Relaxed crystal structures

ZnN4H8Cl2 (C2/m), relaxed in r2SCAN+rVV10:
{"group": "C2/m", "cell": {"a": 8.854, "b": 7.88, "c": 4.111, "beta": 106.54}, "sites": [["Zn", "2a", 0, 0, 0], ["N", "8j", 0.0509, 0.1901, 0.3911], ["H", "8j", 0.0525, 0.3086, 0.2909], ["H", "8j", 0.161, 0.1644, 0.5457], ["Cl", "4i", 0.2912, 0, 0.0316]]}

BNH2 (Pmc21), relaxed in r2SCAN+rVV10:
{"group": "Pmc2_1", "cell": {"a": 2.511, "b": 3.563, "c": 7.851}, "sites": [["B", "2a", 0, 0.2753, 0.9685], ["H", "2a", 0, 1.1202, 0.8328], ["N", "2b", 0.5, 0.3635, 0.044], ["H", "2b", 0.5, 0.4992, 0.1576]]}

BNH2 (Pmma), relaxed in r2SCAN+rVV10:
{"group": "Pmma", "cell": {"a": 5.813, "b": 2.512, "c": 4.7}, "sites": [["B", "2e", 0.25, 0, 0.1659], ["N", "2f", 0.25, 0.5, 0.3084], ["H", "2e", 0.25, 0, 0.9109], ["H", "2f", 0.25, 0.5, 0.5244]]}

B3N3H2 (Pmmn), relaxed in r2SCAN+rVV10:
{"group": "Pmmn", "origin": 2, "cell": {"a": 6.443, "b": 2.504, "c": 8.951}, "sites": [["B", "2a", 0.25, 0.25, 0.7301], ["N", "2b", 0.25, 0.75, 0.8091], ["B", "2b", 0.25, 0.75, 0.9717], ["N", "2a", 0.25, 0.25, 0.0516], ["B", "2a", 0.25, 0.25, 0.2141], ["N", "2b", 0.25, 0.75, 0.2905], ["H", "2a", 0.25, 0.25, 0.5962], ["H", "2b", 0.25, 0.75, 0.4034]]}

B3N3H2 (P21/m), relaxed in r2SCAN+rVV10:
{"group": "P2_1/m", "cell": {"a": 6.536, "b": 2.503, "c": 8.618, "beta": 101.69}, "sites": [["B", "2e", 0.1907, 0.25, 0.7252], ["N", "2e", 0.2092, 0.75, 0.8093], ["B", "2e", 0.2465, 0.75, 0.9816], ["N", "2e", 0.2648, 0.25, 0.0663], ["B", "2e", 0.2988, 0.25, 0.2383], ["N", "2e", 0.3154, 0.75, 0.3195], ["H", "2e", 0.1593, 0.25, 0.5836], ["H", "2e", 0.3271, 0.75, 0.4383]]}

BNH (C2/m), relaxed in r2SCAN+rVV10:
{"group": "C2/m", "cell": {"a": 13.015, "b": 2.505, "c": 6.563, "beta": 106.13}, "sites": [["B", "4i", 0.9072, 0, 0.2094], ["N", "4i", 0.4638, 0, 0.2339], ["B", "4i", 0.5802, 0, 0.2804], ["N", "4i", 0.1348, 0, 0.3027], ["H", "4i", 0.8117, 0, 0.1678], ["H", "4i", 0.2147, 0, 0.3235]]}

BNH (Cm), relaxed in r2SCAN+D4:
{"group": "Cm", "cell": {"a": 11.698, "b": 2.503, "c": 3.665, "beta": 88.08}, "sites": [["B", "2a", 0, 0, 0], ["N", "2a", 0.5534, 0, 0.9056], ["B", "2a", 0.6657, 0, 0.7165], ["N", "2a", 0.2176, 0, 0.6286], ["H", "2a", 0.9088, 0, 0.1583], ["H", "2a", 0.2941, 0, 0.4926]]}

BNH (Cm), relaxed in r2SCAN+D4:
{"group": "Cm", "cell": {"a": 6.77, "b": 2.503, "c": 6.435, "beta": 98.4}, "sites": [["B", "2a", 0, 0, 0], ["N", "2a", 0.5417, 0, 0.1069], ["B", "2a", 0.6273, 0, 0.3297], ["N", "2a", 0.1683, 0, 0.4321], ["H", "2a", 0.9319, 0, 0.8173], ["H", "2a", 0.2309, 0, 0.5843]]}

BNH (Cmcm), relaxed in r2SCAN+rVV10:
{"group": "Cmcm", "cell": {"a": 2.505, "b": 13.678, "c": 6.2}, "sites": [["B", "4c", 0, 0.7256, 0.25], ["N", "4c", 0, 0.2772, 0.25], ["B", "4c", 0, 0.3843, 0.25], ["N", "4c", 0, 0.9339, 0.25], ["H", "4c", 0, 0.638, 0.25], ["H", "4c", 0, 0.0078, 0.25]]}

BNH (P21/c), relaxed in r2SCAN+rVV10:
{"group": "P2_1/c", "cell": {"a": 7.534, "b": 4.38, "c": 6.551, "beta": 100.78}, "sites": [["B", "4e", 0.0838, 0.6068, 0.2654], ["N", "4e", 0.0853, 0.9388, 0.2649], ["B", "4e", 0.2516, 0.109, 0.2938], ["N", "4e", 0.2474, 0.4317, 0.2955], ["H", "4e", 0.3952, 0.9831, 0.3174], ["H", "4e", 0.366, 0.5443, 0.3136]]}
